Relaxed crystal structures

Hg2OS (I-42d), relaxed in r2SCAN:
{"group": "I-42d", "cell": {"a": 5.536, "c": 11.182}, "sites": [["Hg", "8d", 0.2048, 0.25, 0.125], ["O", "4a", 0, 0, 0], ["S", "4b", 0, 0, 0.5]]}

Mg2OSe (I-42d), relaxed in r2SCAN:
{"group": "I-42d", "cell": {"a": 5.376, "c": 9.74}, "sites": [["Mg", "8d", 0.1614, 0.25, 0.125], ["O", "4a", 0, 0, 0], ["Se", "4b", 0, 0, 0.5]]}
